Relaxed point defects in La2Ti2SiO9 (P21/c)

Each is one defect in a periodic cell, named by the atoms that it adds and removes. Nearby atoms may have rearranged, and its site needn't be the most stable one. Unless it was free, the lattice is the bulk crystal's, which may come from another functional.

O in place of one La atom (La15O73Si8Ti16, charge +2, atomic moments summing to 2.6 μB), loosely relaxed in r2SCAN:
112
Lattice="0.9478 0 -9.8831 0 -11.5822 0 -12.8006 0 -0.0777" pbc="T T T"
O -0.874 -9.784 -9.855
O -8.626 -8.235 -9.861
O -8.629 -10.963 -9.848
La -6.494 -4.207 -9.817
O -7.353 -1.805 -9.674
Si -2.305 -10.539 -9.572
La 0.103 -7.435 -9.57
O -8.742 -4.769 -9.446
O 0.006 -2.465 -9.304
O -6.328 -9.107 -9.164
Ti -3.705 -1.815 -9.159
O -0.069 -5.138 -9.059
Ti -10.019 -9.693 -8.981
O -6.455 -6.431 -8.936
Ti -1.088 -3.807 -8.481
O -11.137 -10.95 -8.396
O -4.734 -0.585 -8.43
Ti -7.484 -7.75 -8.308
O -4.801 -3.308 -8.246
O -11.182 -8.308 -8.072
O -2.451 -10.466 -7.946
O -3.774 -7.543 -7.875
Si -8.878 -4.846 -7.816
La -11.125 -1.616 -7.768
O -2.552 -5.098 -7.554
O -10.283 -4.064 -7.51
O -2.561 -2.368 -7.495
La -4.707 -9.874 -7.387
O -8.916 -9.199 -7.42
O -8.9 -6.465 -7.388
La -6.699 -1.587 -7.315
O -1.157 -7.446 -7.17
Si -2.584 -6.71 -7.238
O -7.568 -4.075 -7.195
La -0.248 -10.002 -7.139
O -8.975 -1.035 -6.984
Ti -3.742 -3.629 -6.763
O -0.265 -3.318 -6.836
O -6.649 -8.328 -6.668
O -6.677 -10.977 -6.463
Ti -10.265 -7.76 -6.474
O -0.246 -0.663 -6.516
Ti -7.778 -9.674 -5.94
O -11.355 -6.482 -5.861
O -4.75 -5.44 -5.873
Ti -1.314 -1.929 -5.887
O -5.049 -2.651 -5.766
O -11.406 -9.136 -5.608
O -2.927 -6.752 -5.495
Si -9.114 -1.018 -5.354
La -11.396 -4.21 -5.314
O -4.025 -9.961 -5.15
O -4.221 -6.369 -5.101
O -2.734 -3.408 -5.064
O -10.524 -1.784 -5.049
O -2.687 -0.716 -5.018
O -9.107 -10.987 -4.885
O -1.325 -9.857 -4.901
O -9.135 -8.242 -4.934
La -6.959 -4.331 -4.826
O -7.823 -1.847 -4.78
Si -2.7 -10.682 -4.574
La -0.398 -7.45 -4.624
O -9.224 -4.804 -4.519
O -6.88 -9.118 -4.278
O -0.436 -2.504 -4.331
O -0.582 -5.172 -4.134
Ti -4.16 -2.009 -4.126
Ti -10.477 -9.674 -4.008
O -6.918 -6.466 -3.911
O -5.191 -0.678 -3.585
Ti -1.598 -3.859 -3.482
O -11.584 -10.938 -3.411
Ti -8.003 -7.712 -3.366
O -5.296 -3.362 -3.278
O -11.615 -8.275 -3.144
O -2.845 -10.614 -2.946
Si -9.374 -4.828 -2.89
La -5.122 -9.956 -2.792
La -11.595 -1.608 -2.807
O -2.976 -5.134 -2.552
O -10.784 -4.063 -2.593
O -3.008 -2.431 -2.59
O -4.205 -7.593 -2.466
O -9.354 -9.184 -2.437
O -1.513 -7.482 -2.413
O -9.371 -6.439 -2.431
La -7.172 -1.555 -2.441
O -8.076 -4.022 -2.303
La -0.692 -9.988 -2.184
Si -2.887 -6.701 -2.064
O -9.433 -1.039 -2.034
O -0.733 -3.329 -1.876
O -7.062 -8.298 -1.799
O -7.1 -10.933 -1.591
Ti -4.411 -3.816 -1.641
O -0.745 -0.67 -1.597
Ti -10.704 -7.75 -1.532
O -5.435 -5.117 -1.002
Ti -1.855 -1.933 -1.036
Ti -8.152 -9.667 -0.905
O -11.799 -6.467 -0.918
O -5.534 -2.408 -0.833
O -11.863 -9.115 -0.675
O -4.493 -9.755 -0.393
O -3.076 -6.773 -0.437
La -11.841 -4.188 -0.363
Si -9.582 -0.997 -0.406
La -5.493 -7.393 -0.236
O -3.248 -3.317 -0.097
O -10.993 -1.768 -0.112
O -3.238 -0.597 -0.099

O in place of one La atom (La15O73Si8Ti16, charge -2, atomic moments summing to 0.9 μB), loosely relaxed in r2SCAN:
112
Lattice="0.9478 0 -9.8831 0 -11.5822 0 -12.8006 0 -0.0777" pbc="T T T"
O -8.621 -10.985 -9.873
O -0.826 -9.845 -9.884
O -8.577 -8.245 -9.867
O -10.077 -1.787 -9.885
La -6.439 -4.236 -9.831
O -7.372 -1.82 -9.748
Si -2.237 -10.594 -9.553
La 0.03 -7.419 -9.591
O -8.648 -4.861 -9.543
O -0.052 -2.468 -9.256
O -6.295 -9.137 -9.164
O -0.138 -5.15 -9.052
Ti -3.702 -1.938 -9.109
Ti -9.998 -9.739 -8.912
O -6.371 -6.45 -8.928
O -4.747 -0.609 -8.497
Ti -1.182 -3.853 -8.402
O -11.049 -11.01 -8.291
Ti -7.44 -7.753 -8.315
O -4.887 -3.296 -8.237
O -11.123 -8.333 -8.095
O -2.375 -10.532 -7.926
Si -8.9 -4.847 -7.923
O -10.325 -4.107 -7.803
O -3.773 -7.6 -7.652
La -4.654 -10.01 -7.558
O -2.585 -5.165 -7.533
O -2.629 -2.428 -7.542
La -11.163 -1.833 -7.535
O -8.779 -9.208 -7.411
O -1.075 -7.521 -7.378
O -8.826 -6.452 -7.427
La -6.703 -1.547 -7.4
O -7.662 -3.999 -7.248
La -0.166 -10.022 -7.086
Si -2.489 -6.769 -7.059
O -8.925 -0.989 -6.991
O -0.379 -3.34 -6.804
O -6.518 -8.241 -6.698
Ti -3.964 -3.82 -6.625
O -0.323 -0.69 -6.561
Ti -10.211 -7.708 -6.499
O -6.603 -10.935 -6.44
O -5.022 -5.139 -5.99
Ti -1.42 -1.974 -5.967
O -11.242 -6.463 -5.937
Ti -7.655 -9.606 -5.844
O -5.138 -2.47 -5.757
O -11.334 -9.127 -5.601
O -2.622 -6.799 -5.432
Si -9.088 -0.881 -5.372
O -4.016 -9.737 -5.187
La -4.914 -7.327 -5.084
O -2.864 -3.369 -5.07
O -10.578 -1.428 -5.102
O -2.863 -0.605 -5.098
O -10.399 -3.912 -4.976
O -8.982 -10.873 -4.89
O -1.312 -9.866 -4.909
O -9.037 -8.198 -4.924
La -6.923 -4.176 -4.905
La -0.336 -7.195 -4.679
O -7.899 -1.81 -4.732
Si -2.741 -10.595 -4.61
O -9.44 -4.742 -4.494
O -0.7 -2.326 -4.299
O -6.74 -9.058 -4.218
Ti -4.19 -1.929 -4.139
Ti -10.467 -9.653 -4.013
O -6.958 -6.371 -4.028
O -0.55 -5.069 -3.97
Ti -1.648 -3.832 -3.492
O -5.26 -0.63 -3.517
O -11.511 -10.947 -3.408
Ti -7.923 -7.745 -3.376
O -5.337 -3.321 -3.295
O -11.606 -8.285 -3.136
O -2.879 -10.568 -2.98
La -11.634 -1.8 -3.028
O -4.254 -7.583 -2.73
Si -9.431 -4.835 -2.739
La -5.15 -10.014 -2.63
O -3.037 -5.156 -2.573
O -3.077 -2.394 -2.571
O -1.544 -7.523 -2.453
O -9.353 -6.448 -2.464
O -9.295 -9.145 -2.45
O -8.051 -4.051 -2.4
La -7.216 -1.559 -2.385
La -0.652 -10.012 -2.252
O -10.72 -4.025 -2.306
Si -2.955 -6.771 -2.133
O -9.512 -1.094 -2.047
O -0.767 -3.325 -1.855
O -7.023 -8.252 -1.743
Ti -4.401 -3.83 -1.675
O -0.721 -0.693 -1.643
O -7.126 -10.942 -1.538
Ti -10.73 -7.793 -1.504
O -5.442 -5.158 -1.042
Ti -1.824 -1.936 -1.011
Ti -8.168 -9.635 -0.887
O -11.791 -6.498 -0.901
O -5.575 -2.469 -0.828
O -11.819 -9.178 -0.673
O -3.106 -6.843 -0.506
Si -9.66 -1.03 -0.421
O -4.475 -9.773 -0.266
La -11.916 -4.179 -0.286
La -5.375 -7.365 -0.157
O -3.295 -3.344 -0.119
O -3.241 -0.62 -0.119

O in place of one La atom (La15O73Si8Ti16, charge -4, atomic moments summing to 0.9 μB), loosely relaxed in r2SCAN:
112
Lattice="0.9478 0 -9.8831 0 -11.5822 0 -12.8006 0 -0.0777" pbc="T T T"
O -8.618 -11.006 -9.87
O -0.829 -9.865 -9.893
O -8.579 -8.286 -9.878
La -6.504 -4.238 -9.863
O -10.091 -1.812 -9.913
O -7.391 -1.841 -9.697
La 0.051 -7.463 -9.573
Si -2.226 -10.62 -9.526
O -8.698 -4.899 -9.527
O -6.288 -9.161 -9.17
O -0.053 -2.502 -9.243
O -0.115 -5.181 -9.057
Ti -3.735 -1.992 -9.094
O -6.388 -6.478 -8.958
Ti -9.992 -9.737 -8.943
O -4.741 -0.651 -8.458
O -11.084 -11.026 -8.431
Ti -1.176 -3.894 -8.397
Ti -7.43 -7.805 -8.335
O -4.903 -3.35 -8.242
O -11.1 -8.351 -8.078
O -2.344 -10.534 -7.903
Si -8.915 -4.857 -7.902
O -10.327 -4.089 -7.767
O -3.757 -7.629 -7.667
La -4.632 -10.023 -7.564
O -2.572 -5.208 -7.533
O -2.644 -2.492 -7.537
La -11.17 -1.813 -7.53
O -8.769 -9.236 -7.393
O -1.058 -7.558 -7.368
O -8.829 -6.463 -7.419
O -7.652 -4.014 -7.289
La -6.736 -1.579 -7.324
Si -2.476 -6.81 -7.058
La -0.086 -10.097 -7.029
O -8.948 -1.006 -7.018
O -0.387 -3.402 -6.791
O -6.493 -8.241 -6.704
O -0.416 -0.765 -6.654
Ti -4.002 -3.872 -6.617
O -6.565 -10.93 -6.468
Ti -10.202 -7.671 -6.479
O -11.271 -6.429 -5.995
O -5.048 -5.186 -6.001
Ti -1.446 -2.044 -5.966
Ti -7.612 -9.615 -5.823
O -5.113 -2.493 -5.764
O -10.769 -11.442 -5.672
O -11.376 -9.023 -5.568
O -2.608 -6.842 -5.432
Si -9.201 -0.813 -5.396
O -3.985 -9.773 -5.193
La -4.901 -7.354 -5.061
O -2.865 -3.42 -5.057
O -2.862 -0.656 -5.076
O -10.43 -1.853 -4.96
O -1.284 -9.944 -4.877
O -9.016 -8.221 -4.935
La -7.097 -4.224 -4.897
O -7.87 -1.742 -4.83
O -8.727 -10.896 -4.699
La -0.299 -7.217 -4.681
Si -2.733 -10.645 -4.595
O -9.216 -4.822 -4.519
O -0.696 -2.348 -4.289
O -6.686 -9.046 -4.222
Ti -10.456 -9.866 -4.131
Ti -4.208 -1.984 -4.137
O -0.579 -5.098 -3.961
O -6.862 -6.423 -3.943
Ti -1.653 -3.848 -3.479
O -5.25 -0.658 -3.517
Ti -7.936 -7.735 -3.37
O -5.348 -3.359 -3.299
O -11.496 -10.987 -3.216
O -11.598 -8.338 -3.152
O -2.889 -10.597 -2.967
Si -9.412 -4.839 -2.929
La -11.655 -1.833 -2.939
O -4.243 -7.618 -2.699
La -5.156 -10.04 -2.621
O -3.041 -5.183 -2.557
O -3.083 -2.436 -2.558
O -9.294 -9.205 -2.473
La -7.266 -1.596 -2.486
O -1.538 -7.542 -2.438
O -9.339 -6.47 -2.449
O -10.738 -4.077 -2.405
O -8.086 -4.024 -2.327
La -0.654 -10.018 -2.228
Si -2.949 -6.795 -2.111
O -9.512 -1.118 -2.028
O -0.765 -3.347 -1.84
O -7.024 -8.294 -1.742
Ti -4.435 -3.849 -1.678
Ti -10.718 -7.805 -1.59
O -0.768 -0.715 -1.613
O -7.126 -10.986 -1.54
O -5.456 -5.182 -1.027
Ti -1.85 -1.973 -0.98
Ti -8.187 -9.667 -0.928
O -11.804 -6.527 -0.947
O -5.59 -2.483 -0.836
O -11.828 -9.171 -0.672
O -3.096 -6.867 -0.485
Si -9.654 -1.052 -0.402
La -11.879 -4.222 -0.318
O -4.475 -9.813 -0.242
La -5.382 -7.389 -0.158
O -3.303 -3.378 -0.112
O -3.242 -0.652 -0.084

O in place of one Ti atom (La16O73Si8Ti15, charge +2), loosely relaxed in r2SCAN:
112
Lattice="0.9478 0 -9.8831 0 -11.5822 0 -12.8006 0 -0.0777" pbc="T T T"
O -8.626 -10.996 -9.879
La -6.466 -4.201 -9.877
O -0.808 -9.843 -9.793
O -8.627 -8.296 -9.792
O -7.379 -1.83 -9.687
Si -2.199 -10.618 -9.452
La 0.043 -7.4 -9.542
O -8.741 -4.792 -9.491
O -6.271 -9.048 -9.274
O -0.031 -2.478 -9.301
Ti -10.042 -9.713 -9.076
Ti -3.715 -1.941 -9.059
O -6.344 -6.399 -9.023
O -0.056 -5.129 -9.021
O -11.101 -10.97 -8.394
Ti -1.168 -3.86 -8.436
O -4.768 -0.638 -8.368
Ti -7.322 -7.665 -8.284
O -4.847 -3.326 -8.236
O -10.955 -8.331 -8.068
Si -8.888 -4.833 -7.868
O -2.364 -10.576 -7.831
La -11.19 -1.65 -7.789
O -3.689 -7.622 -7.735
La -4.626 -9.947 -7.602
O -2.516 -5.172 -7.516
O -10.298 -4.078 -7.544
O -2.556 -2.44 -7.53
O -8.814 -6.448 -7.388
La -6.706 -1.69 -7.356
O -8.734 -9.247 -7.303
O -1.026 -7.532 -7.33
O -7.602 -3.999 -7.271
La -0.165 -9.993 -7.08
Si -2.459 -6.782 -7.058
O -7.162 -10.804 -6.975
O -8.98 -0.969 -6.966
O -6.335 -8.122 -6.797
O -0.269 -3.32 -6.839
Ti -3.928 -3.877 -6.614
O -0.272 -0.677 -6.543
O -7.839 -9.861 -6.414
Ti -10.212 -7.681 -6.427
O -4.957 -5.185 -5.973
Ti -1.404 -1.942 -5.968
O -11.368 -6.46 -5.929
O -5.082 -2.501 -5.768
O -11.314 -9.106 -5.586
O -2.645 -6.846 -5.436
La -11.434 -4.192 -5.32
Si -9.156 -1.023 -5.334
O -4.072 -9.825 -5.199
O -2.793 -3.376 -5.057
O -10.54 -1.85 -5.097
O -2.771 -0.654 -5.106
La -4.895 -7.369 -4.979
O -1.347 -9.829 -4.944
O -9.138 -8.064 -4.85
La -6.941 -4.227 -4.888
O -9.265 -11.075 -4.75
O -7.823 -1.814 -4.811
Si -2.743 -10.63 -4.656
La -0.456 -7.411 -4.629
O -9.252 -4.817 -4.511
O -0.509 -2.48 -4.366
Ti -4.171 -1.98 -4.159
O -0.533 -5.137 -4.083
Ti -10.417 -9.674 -3.997
O -6.908 -6.383 -4.024
O -5.212 -0.645 -3.551
Ti -1.635 -3.862 -3.492
O -11.589 -10.881 -3.37
O -6.759 -8.885 -3.353
Ti -8.159 -7.503 -3.437
O -5.313 -3.316 -3.292
O -11.561 -8.233 -3.108
O -2.823 -10.636 -3.019
Si -9.394 -4.739 -2.89
La -11.672 -1.598 -2.847
O -4.199 -7.617 -2.631
O -2.98 -5.157 -2.586
O -10.81 -4.008 -2.589
O -3.026 -2.426 -2.589
La -4.977 -10.182 -2.421
O -9.285 -9.105 -2.4
O -1.511 -7.532 -2.402
La -7.181 -1.567 -2.443
O -9.341 -6.342 -2.34
O -8.088 -3.936 -2.335
La -0.716 -9.971 -2.208
Si -2.911 -6.751 -2.096
O -9.471 -1.066 -2.057
O -6.893 -8.372 -1.962
O -0.739 -3.305 -1.891
Ti -4.399 -3.807 -1.67
O -0.768 -0.656 -1.593
Ti -10.701 -7.726 -1.507
O -7.119 -10.991 -1.436
O -5.438 -5.135 -1.067
Ti -1.865 -1.942 -1.02
Ti -8.237 -9.745 -0.859
O -11.801 -6.483 -0.875
O -5.539 -2.435 -0.817
O -11.864 -9.156 -0.694
O -3.041 -6.763 -0.464
La -11.893 -4.192 -0.363
Si -9.611 -1.048 -0.436
La -5.29 -7.31 -0.194
O -4.446 -9.774 -0.124
O -3.268 -3.345 -0.109
O -11.029 -1.774 -0.113
O -3.248 -0.613 -0.1

O in place of one Ti atom (La16O73Si8Ti15, charge -2), loosely relaxed in r2SCAN:
112
Lattice="0.9478 0 -9.8831 0 -11.5822 0 -12.8006 0 -0.0777" pbc="T T T"
O -8.652 -10.974 -9.86
O -8.614 -8.273 -9.899
O -0.849 -9.833 -9.808
La -6.474 -4.207 -9.835
O -7.38 -1.799 -9.659
La 0.075 -7.412 -9.56
Si -2.261 -10.592 -9.487
O -8.754 -4.753 -9.455
O -0.025 -2.468 -9.279
O -6.252 -9.035 -9.198
Ti -10.004 -9.674 -9.048
O -6.36 -6.348 -9.042
O -0.044 -5.12 -9.005
Ti -3.714 -1.921 -9.041
O -11.09 -10.96 -8.373
Ti -1.155 -3.856 -8.416
O -4.744 -0.633 -8.37
Ti -7.306 -7.686 -8.231
O -4.826 -3.325 -8.22
O -11.025 -8.318 -8.065
O -2.39 -10.553 -7.864
Si -8.892 -4.834 -7.829
La -11.169 -1.635 -7.753
O -3.675 -7.581 -7.727
La -4.714 -9.916 -7.57
O -8.665 -9.162 -7.498
O -2.487 -5.145 -7.498
O -10.314 -4.088 -7.521
O -2.541 -2.415 -7.506
O -8.836 -6.439 -7.372
O -1.004 -7.511 -7.339
La -6.757 -1.583 -7.311
O -7.618 -4 -7.223
O -6.941 -10.786 -7.083
La -0.176 -9.982 -7.136
Si -2.439 -6.768 -7.057
O -9.036 -1.086 -6.906
O -6.286 -8.006 -6.831
O -0.262 -3.321 -6.811
Ti -3.933 -3.836 -6.602
O -8.069 -10.131 -6.538
O -0.276 -0.669 -6.52
Ti -10.164 -7.774 -6.393
O -4.958 -5.133 -5.969
O -11.315 -6.508 -5.874
Ti -1.391 -1.939 -5.937
O -5.062 -2.445 -5.755
O -11.335 -9.185 -5.613
O -2.596 -6.83 -5.436
La -11.414 -4.235 -5.291
Si -9.197 -1.091 -5.282
O -4.011 -9.814 -5.234
La -4.905 -7.371 -5.054
O -2.787 -3.363 -5.034
O -10.578 -1.944 -5.047
O -2.743 -0.645 -5.043
O -1.317 -9.841 -4.919
O -9.173 -8.175 -4.848
La -6.958 -4.264 -4.844
O -7.847 -1.856 -4.748
O -9.36 -11.21 -4.6
Si -2.73 -10.605 -4.614
La -0.417 -7.442 -4.643
O -9.243 -4.787 -4.502
O -0.508 -2.48 -4.336
O -6.567 -9.015 -4.173
O -0.544 -5.144 -4.056
Ti -4.178 -1.938 -4.138
Ti -10.401 -9.741 -4.01
O -6.874 -6.415 -4.004
Ti -7.803 -7.912 -3.517
Ti -1.633 -3.858 -3.469
O -5.226 -0.623 -3.54
O -11.669 -10.895 -3.335
O -5.309 -3.3 -3.279
O -11.596 -8.256 -3.122
O -2.877 -10.554 -2.988
Si -9.384 -4.81 -2.874
La -11.655 -1.574 -2.831
O -4.228 -7.569 -2.656
La -5.16 -9.994 -2.596
O -2.986 -5.135 -2.565
O -10.792 -4.019 -2.583
O -3.024 -2.406 -2.568
O -9.284 -9.172 -2.466
O -1.537 -7.511 -2.423
O -9.4 -6.377 -2.356
La -7.196 -1.539 -2.403
O -8.091 -3.976 -2.303
La -0.712 -9.946 -2.182
Si -2.938 -6.745 -2.089
O -9.474 -1.091 -2.017
O -0.743 -3.309 -1.868
O -7.012 -8.263 -1.735
Ti -4.405 -3.793 -1.657
Ti -10.651 -7.691 -1.581
O -0.788 -0.653 -1.581
O -7.129 -10.948 -1.501
O -5.429 -5.111 -1.052
Ti -1.873 -1.929 -0.991
Ti -8.14 -9.559 -0.895
O -11.803 -6.464 -0.896
O -5.537 -2.416 -0.803
O -11.88 -9.124 -0.674
O -3.052 -6.777 -0.464
La -11.867 -4.192 -0.367
Si -9.614 -0.999 -0.396
O -4.491 -9.78 -0.209
La -5.372 -7.332 -0.179
O -3.259 -3.351 -0.09
O -11.022 -1.77 -0.082
O -3.238 -0.622 -0.073

O in place of one Ti atom (La16O73Si8Ti15, charge -4), loosely relaxed in r2SCAN:
112
Lattice="0.9478 0 -9.8831 0 -11.5822 0 -12.8006 0 -0.0777" pbc="T T T"
O -8.667 -10.94 -9.871
O -0.871 -9.832 -9.821
La -6.486 -4.227 -9.799
O -7.375 -1.778 -9.735
La 0.038 -7.385 -9.604
Si -2.294 -10.587 -9.517
O -8.778 -4.71 -9.459
O -0.031 -2.448 -9.281
O -6.334 -9.069 -9.174
Ti -3.697 -1.94 -9.081
Ti -10.011 -9.557 -8.956
O -6.461 -6.383 -9.045
O -0.05 -5.102 -8.997
O -4.711 -0.636 -8.522
Ti -1.159 -3.838 -8.411
O -11.096 -10.917 -8.348
Ti -7.424 -7.751 -8.179
O -4.811 -3.337 -8.221
O -11.246 -8.288 -8.083
O -2.42 -10.555 -7.896
Si -8.911 -4.792 -7.832
La -11.159 -1.573 -7.756
O -3.74 -7.543 -7.686
La -4.801 -9.998 -7.47
O -8.921 -8.953 -7.535
O -2.491 -5.13 -7.501
O -10.327 -4.023 -7.536
O -2.54 -2.404 -7.506
O -1.066 -7.512 -7.358
O -8.895 -6.373 -7.368
La -6.707 -1.547 -7.317
O -6.912 -10.849 -7.153
La -0.213 -9.959 -7.166
O -7.623 -3.993 -7.226
Si -2.478 -6.752 -7.05
O -9.034 -1.108 -6.916
O -6.367 -7.987 -6.798
O -0.265 -3.305 -6.809
Ti -3.938 -3.834 -6.6
Ti -10.165 -7.809 -6.45
O -0.294 -0.654 -6.521
O -6.064 -11.339 -6.025
O -4.97 -5.135 -5.983
O -11.348 -6.483 -5.905
Ti -1.399 -1.925 -5.94
O -5.047 -2.486 -5.728
O -11.352 -9.177 -5.634
O -2.606 -6.792 -5.426
La -11.41 -4.242 -5.315
Si -9.189 -1.074 -5.298
O -3.945 -9.715 -5.141
La -4.937 -7.356 -5.071
O -10.599 -1.894 -5.056
O -2.774 -3.366 -5.036
O -2.755 -0.62 -5.03
O -1.278 -9.853 -4.881
O -9.205 -8.13 -4.853
La -6.968 -4.239 -4.864
O -9.327 -11.148 -4.704
La -0.41 -7.428 -4.674
O -7.906 -1.884 -4.686
Si -2.705 -10.584 -4.566
O -9.25 -4.755 -4.5
O -0.517 -2.47 -4.336
O -6.603 -8.959 -4.168
Ti -10.385 -9.729 -4.056
Ti -4.177 -1.948 -4.126
O -6.902 -6.377 -3.997
O -0.535 -5.136 -4.05
Ti -7.842 -7.873 -3.505
Ti -1.634 -3.856 -3.471
O -5.195 -0.668 -3.439
O -11.631 -10.896 -3.345
O -5.299 -3.347 -3.282
O -11.629 -8.253 -3.152
O -2.856 -10.564 -2.943
Si -9.39 -4.797 -2.871
La -11.653 -1.57 -2.848
O -4.266 -7.568 -2.675
La -5.191 -9.99 -2.641
O -2.998 -5.15 -2.565
O -10.793 -3.995 -2.58
O -3.02 -2.426 -2.568
O -9.301 -9.162 -2.503
O -1.57 -7.517 -2.421
O -9.422 -6.365 -2.381
La -7.211 -1.543 -2.37
O -8.097 -3.979 -2.28
La -0.675 -9.936 -2.173
Si -2.979 -6.762 -2.09
O -9.496 -1.04 -2.046
O -0.744 -3.314 -1.869
O -7.047 -8.247 -1.723
Ti -4.42 -3.842 -1.66
Ti -10.704 -7.69 -1.596
O -0.778 -0.657 -1.591
O -7.153 -10.932 -1.535
O -5.445 -5.151 -1.033
Ti -1.877 -1.922 -1.001
Ti -8.18 -9.561 -0.892
O -11.83 -6.41 -0.939
O -5.541 -2.471 -0.819
O -11.913 -9.044 -0.678
O -3.112 -6.79 -0.467
La -11.88 -4.168 -0.359
Si -9.619 -0.956 -0.418
O -4.503 -9.78 -0.273
O -9.589 -8.246 -0.091
La -5.45 -7.383 -0.121
O -3.249 -3.369 -0.102
O -11.024 -1.738 -0.1
O -3.23 -0.627 -0.103

O in place of one Ti atom (La16O73Si8Ti15, charge +1, atomic moments summing to 0.9 μB), loosely relaxed in r2SCAN:
112
Lattice="0.9478 0 -9.8831 0 -11.5822 0 -12.8006 0 -0.0777" pbc="T T T"
O -8.621 -10.996 -9.874
La -6.464 -4.196 -9.86
O -0.806 -9.842 -9.785
O -8.625 -8.303 -9.82
O -7.384 -1.824 -9.67
La 0.04 -7.395 -9.545
O -8.744 -4.784 -9.486
Si -2.199 -10.616 -9.448
O -6.244 -9.019 -9.324
O -0.032 -2.474 -9.296
Ti -10.023 -9.692 -9.057
O -6.322 -6.37 -9.048
O -0.058 -5.123 -9.017
Ti -3.73 -1.927 -9.049
O -11.082 -10.96 -8.383
Ti -1.168 -3.852 -8.434
O -4.774 -0.625 -8.368
Ti -7.278 -7.665 -8.27
O -4.846 -3.316 -8.23
O -10.974 -8.318 -8.072
Si -8.887 -4.839 -7.862
O -2.36 -10.576 -7.829
O -3.649 -7.604 -7.77
La -11.169 -1.646 -7.767
La -4.637 -9.905 -7.624
O -2.505 -5.157 -7.503
O -10.306 -4.096 -7.54
O -2.557 -2.427 -7.527
O -8.667 -9.22 -7.367
O -8.805 -6.451 -7.387
O -0.996 -7.51 -7.318
O -7.608 -3.998 -7.264
La -6.749 -1.648 -7.337
La -0.152 -9.99 -7.09
Si -2.441 -6.774 -7.061
O -7.034 -10.74 -6.974
O -9.009 -1.007 -6.939
O -6.274 -8.079 -6.844
O -0.272 -3.315 -6.834
Ti -3.933 -3.866 -6.612
O -0.268 -0.672 -6.53
O -7.936 -9.975 -6.415
Ti -10.192 -7.709 -6.433
O -4.954 -5.174 -5.967
Ti -1.402 -1.936 -5.963
O -11.338 -6.484 -5.909
O -5.088 -2.485 -5.769
O -11.289 -9.144 -5.593
O -2.64 -6.852 -5.441
La -11.438 -4.207 -5.318
Si -9.188 -1.064 -5.314
O -4.068 -9.817 -5.21
O -2.801 -3.366 -5.056
O -10.57 -1.905 -5.072
O -2.773 -0.646 -5.104
O -1.345 -9.823 -4.95
La -4.902 -7.374 -5.015
O -9.125 -8.097 -4.859
La -6.943 -4.224 -4.892
O -7.84 -1.844 -4.796
Si -2.742 -10.62 -4.662
O -9.316 -11.159 -4.648
La -0.441 -7.419 -4.635
O -9.252 -4.818 -4.507
O -0.521 -2.478 -4.358
Ti -4.179 -1.97 -4.162
O -0.546 -5.141 -4.088
Ti -10.407 -9.745 -3.997
O -6.917 -6.391 -4.042
O -5.222 -0.636 -3.555
Ti -1.641 -3.861 -3.492
O -6.758 -8.892 -3.375
Ti -8.165 -7.515 -3.45
O -11.639 -10.888 -3.349
O -5.319 -3.305 -3.293
O -11.574 -8.239 -3.106
O -2.827 -10.624 -3.024
Si -9.393 -4.745 -2.886
La -11.676 -1.595 -2.845
O -4.203 -7.608 -2.645
O -2.987 -5.151 -2.595
O -10.812 -4.02 -2.582
O -3.032 -2.419 -2.589
La -4.98 -10.173 -2.423
O -9.29 -9.119 -2.413
O -1.518 -7.529 -2.418
O -9.342 -6.35 -2.351
La -7.195 -1.566 -2.443
O -8.089 -3.943 -2.329
La -0.717 -9.971 -2.198
Si -2.915 -6.747 -2.107
O -6.894 -8.374 -1.983
O -9.477 -1.081 -2.041
O -0.747 -3.311 -1.887
Ti -4.404 -3.793 -1.67
O -0.78 -0.659 -1.588
Ti -10.712 -7.74 -1.517
O -7.121 -10.991 -1.446
O -5.44 -5.124 -1.081
Ti -1.871 -1.945 -1.012
Ti -8.24 -9.733 -0.863
O -11.805 -6.48 -0.876
O -5.541 -2.421 -0.817
O -11.871 -9.15 -0.681
O -3.037 -6.755 -0.476
La -11.89 -4.189 -0.355
Si -9.615 -1.046 -0.422
La -5.296 -7.298 -0.192
O -4.44 -9.775 -0.135
O -3.272 -3.345 -0.107
O -11.031 -1.775 -0.098
O -3.248 -0.611 -0.095
